Relaxed structures: AgGaSnS4

In AgGaSnS4, one Sn atom in 5 was replaced by In or Bi. All runs used one cell of 35 atoms, in which the atoms and the lattice relaxed.

AgGaSnS4 (I-4), relaxed in PBEsol:
{"group": "I-4", "cell": {"a": 5.635, "c": 10.267}, "sites": [["Ag", "2a", 0, 0, 0], ["Ga", "2c", 0, 0.5, 0.25], ["S", "8g", 0.2436, 0.7556, 0.6409], ["Sn", "2b", 0, 0, 0.5]]}

AgGaSnS4 (I-4), relaxed in r2SCAN+rVV10:
{"group": "I-4", "cell": {"a": 5.702, "c": 10.171}, "sites": [["Ag", "2a", 0, 0, 0], ["Ga", "2c", 0, 0.5, 0.25], ["S", "8g", 0.2381, 0.2433, 0.3591], ["Sn", "2b", 0, 0, 0.5]]}

In substituting for Sn in AgGaSnS4 (I-4), 1 in 5, relaxed in r2SCAN:
{"group": "I-4", "cell": {"a": 12.949, "c": 10.149}, "sites": [["Ag", "2a", 0, 0, 0], ["Ag", "8g", 0.0975, 0.2971, 0.497], ["Ga", "2c", 0, 0.5, 0.25], ["Ga", "8g", 0.102, 0.8013, 0.75], ["In", "2b", 0, 0, 0.5], ["S", "8g", 0.0425, 0.6467, 0.1371], ["S", "8g", 0.047, 0.1579, 0.861], ["S", "8g", 0.0522, 0.1447, 0.3563], ["S", "8g", 0.0576, 0.6531, 0.6392], ["S", "8g", 0.2447, 0.2479, 0.1352], ["Sn", "8g", 0.1004, 0.2999, 0.9994]]}

In substituting for Sn in AgGaSnS4 (I-4), 1 in 5, relaxed in PBEsol:
{"group": "I-4", "cell": {"a": 12.545, "c": 10.331}, "sites": [["Ag", "2a", 0, 0, 0], ["Ag", "8g", 0.0978, 0.7025, 0.5017], ["Ga", "2d", 0, 0.5, 0.75], ["Ga", "8g", 0.1021, 0.198, 0.2501], ["In", "2b", 0, 0, 0.5], ["S", "8g", 0.0472, 0.3493, 0.861], ["S", "8g", 0.0473, 0.8512, 0.6451], ["S", "8g", 0.0513, 0.8467, 0.1411], ["S", "8g", 0.0533, 0.3507, 0.3584], ["S", "8g", 0.2477, 0.2515, 0.6381], ["Sn", "8g", 0.1003, 0.7, 0.0009]]}

Bi substituting for Sn in AgGaSnS4 (I-4), 1 in 5, spin-polarized, relaxed in r2SCAN:
{"group": "I-4", "cell": {"a": 12.95, "c": 10.284}, "sites": [["Ag", "2a", 0, 0, 0], ["Ag", "8g", 0.0963, 0.7001, 0.4949], ["Bi", "2b", 0, 0, 0.5], ["Ga", "2c", 0, 0.5, 0.25], ["Ga", "8g", 0.1044, 0.2028, 0.7555], ["S", "8g", 0.0405, 0.3534, 0.1372], ["S", "8g", 0.0444, 0.8408, 0.8633], ["S", "8g", 0.0541, 0.8488, 0.3461], ["S", "8g", 0.0577, 0.3466, 0.6401], ["S", "8g", 0.2468, 0.7497, 0.1323], ["Sn", "8g", 0.1014, 0.6992, 0.9987]]}

Bi substituting for Sn in AgGaSnS4 (I-4), 1 in 5, spin-polarized, relaxed in PBEsol:
{"group": "I-4", "cell": {"a": 12.637, "c": 10.349}, "sites": [["Ag", "2a", 0, 0, 0], ["Ag", "8g", 0.0965, 0.7011, 0.505], ["Bi", "2b", 0, 0, 0.5], ["Ga", "2d", 0, 0.5, 0.75], ["Ga", "8g", 0.1045, 0.2024, 0.2449], ["S", "8g", 0.0444, 0.3499, 0.8612], ["S", "8g", 0.0479, 0.8447, 0.1387], ["S", "8g", 0.0497, 0.8451, 0.6561], ["S", "8g", 0.0536, 0.3496, 0.3588], ["S", "8g", 0.2461, 0.2492, 0.6347], ["Sn", "8g", 0.1016, 0.6992, 0.0012]]}

Bi substituting for Sn in AgGaSnS4 (I-4), 1 in 5, spin-polarized, relaxed in r2SCAN+rVV10:
{"group": "I-4", "cell": {"a": 12.775, "c": 10.27}, "sites": [["Ag", "2a", 0, 0, 0], ["Ag", "8g", 0.0959, 0.2989, 0.4956], ["Bi", "2b", 0, 0, 0.5], ["Ga", "2c", 0, 0.5, 0.25], ["Ga", "8g", 0.1046, 0.7973, 0.7557], ["S", "8g", 0.0424, 0.6486, 0.1384], ["S", "8g", 0.0468, 0.1579, 0.8615], ["S", "8g", 0.0511, 0.1524, 0.3437], ["S", "8g", 0.0562, 0.6511, 0.6421], ["S", "8g", 0.2467, 0.7483, 0.3654], ["Sn", "8g", 0.1013, 0.3011, 0.9988]]}
